Relaxed structures from a DFT study of F on O's site in amorphous Ga-Zn oxide (Ga:Zn = 1:5)

They can include metastable forms and reference structures, such as a clean host or a free molecule. Learned potentials proposed many of the starting structures, and made any amorphous part.

A periodic cell (FGa12O77Zn60, charge +1), relaxed in r2SCAN:
150
Lattice="12.244 0 0 0 12.244 0 0 0 12.244" pbc="T T T"
O 2.689 9.763 0.019
Ga 0.987 3.542 0.247
O 4.997 12.09 0.22
Ga 3.797 8.304 0.328
O 10.268 9.939 0.281
Zn 7.672 2.378 0.4
Zn 5.738 10.289 0.389
O 0.053 0.337 0.723
O 0.904 5.326 0.656
Ga 8.757 9 0.707
O 9.51 2.399 0.992
Zn 5.834 4.357 1.151
Zn 2.761 5.791 1.153
Zn 11.488 6.222 1.284
O 9.702 5.564 1.49
Zn 11.191 11.221 1.549
O 5.149 8.861 1.624
O 3.137 1.355 1.793
O 0.563 2.784 1.838
O 4.074 4.638 1.828
O 0.304 9.836 1.779
Ga 1.233 1.058 1.926
O 2.663 7.661 1.886
Zn 2.22 9.894 1.891
Zn 5.197 0.76 1.965
O 6.313 2.462 1.967
O 9.407 11.942 2.03
O 6.485 5.951 2.468
O 8.195 9.018 2.521
Ga 9.494 1.495 2.56
Zn 6.542 7.87 2.628
Zn 3.468 3.011 2.838
Zn 8.408 5.584 2.859
O 6.004 11.496 2.912
Zn 7.93 11.053 2.983
O 12.139 6.829 3.051
Zn 12.064 8.761 3.226
Zn 4.931 9.886 3.312
Zn 4.925 5.366 3.505
O 3.118 10.467 3.488
O 1.024 0.28 3.558
Zn 0.108 3.467 3.613
Zn 1.915 7.092 3.554
O 10.81 2.07 3.706
O 8.146 1.549 3.834
Ga 6.753 2.82 3.905
O 2.012 3.693 3.983
O 5.005 3.498 4.163
F 10.598 9.54 4.198
O 7.943 4.245 4.315
Zn 2.694 0.055 4.408
Zn 10.805 6.351 4.37
O 8.891 6.741 4.429
Zn 8.852 8.659 4.399
O 6.001 8.619 4.478
O 4.353 0.926 4.65
O 3.456 6.223 4.573
Zn 11.888 0.822 4.749
Zn 9.64 3.324 4.803
O 11.187 4.505 4.799
O 1.091 8.483 4.788
Zn 5.955 12.043 4.859
O 7.827 11.279 4.964
Zn 2.473 9.775 5.177
Ga 2.647 4.715 5.317
Zn 8.905 0.582 5.485
Zn 4.82 7.483 5.582
Zn 7.675 5.676 5.677
O 6.509 2.251 5.921
Ga 4.651 2.209 5.955
Zn 6.936 9.729 5.967
O 10.69 12.165 5.993
O 0.39 1.885 6.241
O 2.109 11.428 6.209
O 11.265 6.939 6.29
O 3.613 8.758 6.327
Ga 0.214 8.329 6.388
O 8.749 9.068 6.393
O 9.331 2.362 6.463
O 3.636 3.663 6.54
O 5.546 10.947 6.525
O 5.884 6.141 6.552
Zn 11.639 4.915 6.651
O 1.373 4.984 6.662
Zn 9.989 10.583 6.845
Zn 0.387 11.882 7.036
Zn 1.69 2.901 7.105
O 11.849 9.896 7.152
Ga 7.694 2.451 7.347
Zn 9.656 7.512 7.255
Zn 3.723 11.317 7.278
Zn 11.05 1.98 7.443
O 8.495 6.007 7.443
O 4.408 1.018 7.51
Zn 4.645 5.07 7.625
Zn 6.136 12.218 7.879
O 7.837 0.759 8.024
O 1.183 7.956 7.99
Ga 3.013 8.483 8.011
O 10.94 3.926 8.153
Zn 1.72 6.035 8.239
Zn 6.855 6.759 8.26
O 3.584 6.785 8.444
O 11.977 0.59 8.64
O 7.471 3.621 8.706
Zn 9.108 4.666 8.758
O 9.602 10.953 8.818
O 2.079 2.604 8.902
O 3.417 10.034 8.921
O 6.912 8.632 8.986
Zn 11.941 9.028 8.98
O 10.198 8.139 9.074
Zn 8.591 9.426 9.056
Zn 3.719 1.565 9.219
O 4.401 4.419 9.401
Zn 8.723 0.399 9.645
Zn 5.306 9.708 9.61
O 5.913 11.498 9.646
O 1.094 5.294 9.875
Zn 11.249 11.476 9.885
Zn 0.911 1.437 9.958
Zn 11.61 4.304 9.959
O 6.338 6.114 10.02
Zn 2.661 4.011 10.108
Zn 6.155 3.875 10.178
Zn 4.421 6.301 10.208
O 0.368 10.149 10.389
O 2.516 0.424 10.54
O 9.893 5.203 10.491
O 5.021 2.034 10.626
Zn 2.325 10.752 10.634
Zn 10.185 7.143 10.729
Zn 6.87 7.737 10.94
O 10.141 0.335 10.987
Ga 5.917 0.471 10.988
O 12.141 2.812 11.131
Zn 1.198 6.581 11.319
O 5.193 8.7 11.274
O 7.641 0.899 11.388
O 3.177 6.756 11.62
O 11.788 7.417 11.837
O 2.661 3.253 11.863
O 8.529 7.486 11.883
Zn 3.441 1.446 12.001
O 7.097 4.148 11.972
Zn 8.74 5.224 12.109
Zn 12.115 9.315 12.121
Zn 10.964 1.63 12.185
O 7.598 10.253 12.23
Zn 8.873 11.715 12.228

A periodic cell (FGa12O77Zn60, charge +1), relaxed in HSE06:
150
Lattice="12.244 0 0 0 12.244 0 0 0 12.244" pbc="T T T"
O 2.706 9.764 0.018
Zn 8.868 11.722 0.003
Ga 0.981 3.543 0.245
O 5.004 12.092 0.228
Ga 3.797 8.302 0.327
O 10.264 9.938 0.303
Zn 7.669 2.379 0.395
Zn 5.734 10.283 0.38
O 0.049 0.349 0.739
O 0.904 5.323 0.651
Ga 8.75 9.008 0.71
O 9.503 2.39 0.993
Zn 2.769 5.787 1.133
Zn 5.846 4.352 1.165
Zn 11.488 6.224 1.282
O 9.7 5.558 1.488
O 5.143 8.863 1.623
Zn 11.195 11.225 1.552
O 3.131 1.359 1.79
O 0.567 2.795 1.837
O 4.074 4.634 1.824
O 0.309 9.835 1.776
Ga 1.231 1.072 1.931
O 2.673 7.649 1.884
Zn 2.221 9.895 1.882
Zn 5.198 0.758 1.968
O 6.319 2.464 1.974
O 9.404 11.949 2.038
O 6.484 5.954 2.473
O 8.19 9.015 2.52
Ga 9.492 1.497 2.56
Zn 6.53 7.874 2.631
Zn 3.465 3.015 2.839
Zn 8.405 5.588 2.862
O 6.002 11.503 2.928
O 12.136 6.833 3.049
Zn 7.926 11.052 2.987
Zn 12.07 8.763 3.223
Zn 4.93 9.893 3.306
Zn 4.916 5.357 3.498
O 3.114 10.462 3.488
O 1.027 0.298 3.558
Zn 0.107 3.474 3.609
Zn 1.918 7.094 3.55
O 10.806 2.071 3.701
O 8.15 1.563 3.835
Ga 6.755 2.828 3.908
O 2.011 3.695 3.99
O 5.012 3.499 4.162
F 10.598 9.532 4.186
O 7.942 4.247 4.322
Zn 2.692 0.046 4.411
Zn 10.815 6.343 4.375
O 8.9 6.738 4.426
Zn 8.856 8.651 4.395
O 5.998 8.621 4.479
O 3.454 6.216 4.578
Zn 11.887 0.835 4.747
O 4.346 0.933 4.655
Zn 9.635 3.316 4.805
O 11.184 4.498 4.802
O 1.09 8.478 4.79
Zn 5.963 12.06 4.867
O 7.835 11.282 4.964
Zn 2.467 9.772 5.175
Ga 2.655 4.708 5.317
Zn 8.918 0.583 5.473
Zn 4.816 7.486 5.584
Zn 7.677 5.685 5.679
O 6.507 2.24 5.923
Ga 4.653 2.201 5.96
Zn 6.938 9.74 5.956
O 10.698 12.154 5.983
O 2.109 11.42 6.21
O 0.398 1.867 6.255
O 11.275 6.937 6.292
O 3.614 8.766 6.327
Ga 0.215 8.329 6.386
O 8.749 9.066 6.388
O 9.328 2.353 6.467
O 3.646 3.66 6.533
O 5.555 10.958 6.525
Zn 11.65 4.911 6.646
O 5.884 6.148 6.556
O 1.384 4.973 6.664
Zn 9.994 10.579 6.848
Zn 0.384 11.89 7.035
Zn 1.697 2.901 7.108
Zn 9.664 7.513 7.249
O 11.849 9.886 7.15
Ga 7.693 2.443 7.346
Zn 3.728 11.309 7.268
Zn 11.054 1.979 7.445
O 8.499 6.015 7.442
O 4.402 1.014 7.511
Zn 4.646 5.065 7.623
Zn 6.129 12.221 7.891
O 7.825 0.769 8.042
O 1.188 7.958 7.979
Ga 3.012 8.485 8.004
O 10.943 3.924 8.148
Zn 1.725 6.04 8.234
Zn 6.859 6.768 8.257
O 3.582 6.792 8.434
O 11.978 0.589 8.649
O 7.473 3.624 8.689
Zn 9.111 4.666 8.746
O 9.594 10.955 8.816
O 2.085 2.6 8.903
O 3.42 10.023 8.918
O 6.918 8.636 8.99
Zn 11.946 9.024 8.973
O 10.202 8.137 9.074
Zn 8.606 9.414 9.064
Zn 3.714 1.547 9.224
O 4.399 4.431 9.406
Zn 5.31 9.707 9.614
Zn 8.709 0.391 9.658
O 5.897 11.502 9.656
O 1.095 5.295 9.866
Zn 11.236 11.48 9.882
Zn 0.914 1.443 9.958
Zn 11.61 4.304 9.953
O 6.337 6.117 10.013
Zn 2.662 4.005 10.108
Zn 6.162 3.892 10.168
Zn 4.419 6.312 10.194
O 0.355 10.145 10.389
O 2.508 0.418 10.546
O 9.893 5.204 10.484
O 5.011 2.027 10.628
Zn 2.314 10.746 10.634
Zn 10.18 7.142 10.733
Zn 6.871 7.731 10.935
O 10.132 0.329 10.996
Ga 5.909 0.473 10.994
O 12.136 2.817 11.134
Zn 1.197 6.568 11.317
O 5.195 8.695 11.278
O 7.63 0.896 11.39
O 3.18 6.761 11.617
O 11.79 7.414 11.832
O 2.648 3.252 11.862
O 8.532 7.504 11.881
Zn 3.436 1.448 11.999
O 7.097 4.148 11.97
Zn 8.755 5.204 12.106
Zn 12.097 9.31 12.123
Zn 10.961 1.629 12.182
O 7.598 10.259 12.24

A periodic cell (FGa12O77Zn60, charge -1), relaxed in r2SCAN:
150
Lattice="12.244 0 0 0 12.244 0 0 0 12.244" pbc="T T T"
O 2.613 9.733 0.016
Zn 5.969 10.124 0.148
Ga 0.919 3.595 0.259
Ga 3.78 8.326 0.309
O 10.168 9.944 0.294
O 5.14 11.845 0.309
Zn 7.636 2.251 0.386
O 0.857 5.381 0.664
O 0.029 0.341 0.774
O 9.468 2.317 0.979
Zn 5.851 4.302 1.166
Zn 2.747 5.801 1.173
Ga 9.507 8.442 1.277
Zn 11.447 6.24 1.355
O 5.259 8.852 1.459
O 9.797 5.254 1.606
Zn 11.171 11.214 1.604
O 3.151 1.352 1.773
O 4.076 4.634 1.83
O 0.26 9.798 1.781
Ga 1.229 1.082 1.941
O 0.595 2.822 1.869
O 2.732 7.684 1.929
Zn 2.156 9.805 1.947
Zn 5.214 0.661 1.958
O 6.295 2.411 1.965
O 9.437 11.889 2.168
O 6.514 5.892 2.432
O 8.157 9.077 2.545
Ga 9.499 1.459 2.573
Zn 6.58 7.825 2.578
Zn 11.531 8.472 2.78
Zn 3.471 3.01 2.851
Zn 8.431 5.521 2.886
O 6.039 11.487 3.008
Zn 7.959 11.045 3.125
O 12.241 6.659 3.162
Zn 4.974 9.841 3.213
Zn 4.929 5.387 3.496
O 3.163 10.462 3.459
O 1.055 0.327 3.582
Zn 0.109 3.54 3.636
Zn 1.88 7.155 3.591
O 10.806 2.092 3.71
O 8.148 1.556 3.855
Ga 6.744 2.802 3.929
O 2.031 3.68 4.027
O 5.008 3.5 4.166
Zn 2.725 0.031 4.408
O 7.92 4.23 4.374
Zn 10.784 6.387 4.439
O 8.856 6.731 4.417
O 5.961 8.541 4.352
Zn 8.732 8.674 4.441
F 10.7 9.235 4.404
O 3.482 6.232 4.574
O 4.359 0.939 4.675
Zn 11.933 0.902 4.776
Zn 9.629 3.319 4.82
O 11.155 4.515 4.843
O 1.137 8.481 4.823
Zn 5.931 11.971 4.922
O 7.828 11.301 5.138
Zn 2.498 9.759 5.151
Ga 2.658 4.751 5.332
Zn 8.926 0.598 5.502
Zn 4.843 7.525 5.55
Zn 7.671 5.72 5.703
Ga 4.631 2.248 5.963
O 6.491 2.285 5.974
O 10.739 12.175 5.993
O 0.39 2.034 6.23
O 2.077 11.424 6.198
Ga 0.155 8.375 6.321
O 3.658 8.801 6.35
O 11.233 6.949 6.369
O 8.778 9.065 6.361
O 9.319 2.34 6.502
Zn 6.985 9.798 6.534
O 3.671 3.737 6.579
O 5.892 6.194 6.584
O 5.488 11.009 6.589
Zn 11.661 4.946 6.666
O 1.389 5.016 6.682
Zn 9.936 10.596 6.851
Zn 0.341 11.814 7.019
Zn 1.726 2.937 7.165
O 11.791 9.893 7.196
Zn 9.653 7.617 7.348
Zn 3.657 11.335 7.32
Zn 11.075 2.025 7.443
Ga 7.683 2.519 7.381
O 4.298 1.083 7.517
O 8.507 6.087 7.458
Zn 4.656 5.148 7.678
Zn 6.032 0.098 7.91
O 1.131 7.972 7.976
Ga 2.952 8.507 7.985
O 7.695 0.891 8.193
O 10.957 3.956 8.171
Zn 6.888 6.973 8.215
Zn 1.696 6.075 8.26
O 6.804 8.943 8.431
O 3.566 6.832 8.474
O 12.012 0.637 8.608
O 7.523 3.738 8.704
Zn 9.164 4.771 8.749
O 9.51 11.013 8.772
O 3.319 10.047 8.924
O 2.138 2.68 8.97
Zn 11.888 8.987 9.005
O 10.061 8.234 9.196
Zn 3.709 1.51 9.298
Zn 8.444 9.569 9.444
O 4.551 4.598 9.523
Zn 5.299 9.701 9.507
O 5.557 11.584 9.611
Zn 8.697 0.441 9.691
Zn 11.212 11.503 9.77
O 1.124 5.297 9.895
Zn 0.907 1.495 9.965
Zn 11.643 4.326 9.974
O 6.545 6.385 10.042
Zn 2.794 4.107 10.146
Zn 6.357 4.259 10.188
Zn 4.55 6.589 10.22
O 0.325 10.204 10.345
O 9.928 5.205 10.522
O 2.45 0.446 10.609
Zn 2.303 10.759 10.635
O 4.91 1.961 10.8
Zn 10.155 7.154 10.797
O 10.123 0.274 10.982
Ga 5.834 0.401 11.051
O 5.119 8.543 11.092
O 12.095 2.806 11.159
Zn 7.062 7.859 11.232
Zn 1.216 6.62 11.318
O 7.584 9.898 11.27
O 7.603 0.668 11.476
O 3.177 6.741 11.652
O 11.831 7.503 11.753
O 2.605 3.359 11.891
Zn 3.365 1.566 12.032
O 7.149 4.099 11.988
Zn 8.859 11.306 12.023
Zn 12.117 9.406 12.086
Zn 10.925 1.562 12.183
Zn 8.841 5.128 12.2
O 8.659 7.324 12.188

A periodic cell (FGa12O77Zn60, charge -1), relaxed in HSE06:
150
Lattice="12.244 0 0 0 12.244 0 0 0 12.244" pbc="T T T"
O 2.645 9.744 0.017
Zn 5.951 10.121 0.132
Ga 0.911 3.598 0.256
Ga 3.782 8.323 0.306
O 10.147 9.959 0.316
O 5.159 11.853 0.315
Zn 7.641 2.254 0.382
O 0.85 5.381 0.656
O 0.025 0.352 0.789
O 9.462 2.286 0.994
Zn 5.862 4.294 1.18
Zn 2.75 5.801 1.155
Ga 9.501 8.437 1.282
Zn 11.434 6.222 1.366
O 5.262 8.843 1.446
O 9.782 5.239 1.597
Zn 11.169 11.221 1.62
O 3.142 1.354 1.771
O 4.074 4.632 1.821
O 0.261 9.802 1.77
Ga 1.224 1.096 1.946
O 0.593 2.832 1.865
O 2.739 7.678 1.925
Zn 2.155 9.804 1.932
Zn 5.228 0.66 1.963
O 6.305 2.41 1.971
O 9.466 11.886 2.254
O 6.516 5.888 2.433
Ga 9.498 1.456 2.595
Zn 6.572 7.825 2.585
O 8.157 9.071 2.558
Zn 3.467 3.016 2.847
Zn 11.538 8.466 2.757
Zn 8.431 5.519 2.893
O 6.038 11.482 3.018
Zn 7.958 11.037 3.143
O 0.003 6.656 3.161
Zn 4.966 9.837 3.196
Zn 4.921 5.379 3.484
O 3.156 10.456 3.457
O 1.055 0.344 3.581
Zn 0.106 3.552 3.63
Zn 1.883 7.157 3.588
O 10.803 2.108 3.717
O 8.146 1.57 3.869
Ga 6.745 2.811 3.939
O 2.028 3.68 4.03
O 5.011 3.498 4.159
O 5.93 8.527 4.338
Zn 2.723 0.023 4.405
O 7.919 4.232 4.385
O 8.869 6.723 4.42
Zn 8.766 8.66 4.437
F 10.736 9.201 4.414
Zn 10.802 6.388 4.452
O 3.48 6.22 4.577
O 4.356 0.942 4.68
Zn 11.929 0.913 4.771
Zn 9.628 3.321 4.831
O 1.159 8.458 4.849
O 11.156 4.515 4.852
Zn 5.932 11.973 4.926
Zn 2.498 9.756 5.15
O 7.827 11.304 5.153
Ga 2.664 4.742 5.329
Zn 8.934 0.6 5.5
Zn 4.828 7.525 5.553
Zn 7.672 5.728 5.706
Ga 4.631 2.236 5.969
O 6.484 2.298 5.982
O 10.743 12.169 5.983
O 2.081 11.419 6.194
O 0.409 1.999 6.251
Ga 0.159 8.377 6.327
O 11.247 6.949 6.381
O 3.661 8.814 6.361
O 8.791 9.068 6.353
O 9.318 2.339 6.511
Zn 7.005 9.82 6.536
O 3.677 3.729 6.569
O 5.889 6.197 6.586
O 5.496 11.019 6.594
Zn 11.675 4.949 6.667
O 1.403 5.004 6.685
Zn 9.957 10.593 6.851
Zn 0.347 11.833 7.017
Zn 1.736 2.938 7.168
O 11.805 9.892 7.201
Zn 9.659 7.618 7.344
Zn 3.662 11.32 7.31
Zn 11.082 2.028 7.442
Ga 7.682 2.518 7.379
O 4.288 1.081 7.519
O 8.509 6.095 7.459
Zn 4.654 5.141 7.674
Zn 6.017 0.108 7.923
O 1.135 7.972 7.981
Ga 2.949 8.507 7.985
O 7.682 0.9 8.193
O 10.964 3.957 8.168
Zn 6.887 6.978 8.207
Zn 1.7 6.08 8.257
O 6.808 8.947 8.419
O 3.565 6.835 8.466
O 12.012 0.641 8.616
O 7.531 3.738 8.696
Zn 9.17 4.77 8.739
O 9.505 11.022 8.766
O 3.318 10.039 8.923
O 2.141 2.677 8.973
Zn 11.893 8.984 9.008
O 10.06 8.239 9.192
Zn 3.696 1.492 9.304
Zn 8.449 9.567 9.423
O 4.55 4.606 9.523
Zn 5.304 9.705 9.499
O 5.547 11.588 9.62
Zn 8.687 0.446 9.686
Zn 11.203 11.512 9.762
O 1.126 5.295 9.886
Zn 0.907 1.504 9.967
Zn 11.641 4.328 9.974
O 6.539 6.392 10.032
Zn 2.796 4.099 10.149
Zn 6.366 4.276 10.176
Zn 4.544 6.593 10.211
O 0.309 10.209 10.348
O 9.927 5.212 10.513
O 2.437 0.441 10.613
Zn 2.289 10.754 10.635
O 4.895 1.95 10.803
Zn 10.151 7.157 10.794
O 10.115 0.277 10.978
Ga 5.829 0.406 11.053
O 5.118 8.546 11.086
O 12.087 2.811 11.164
Zn 7.054 7.86 11.227
O 7.574 9.896 11.247
Zn 1.21 6.61 11.314
O 7.596 0.674 11.462
O 3.177 6.748 11.647
O 11.835 7.515 11.718
O 2.59 3.355 11.892
Zn 3.353 1.564 12.032
O 7.146 4.099 11.982
Zn 8.853 11.29 11.978
Zn 12.077 9.408 12.086
Zn 10.92 1.556 12.187
Zn 8.832 5.141 12.187
O 8.653 7.332 12.183
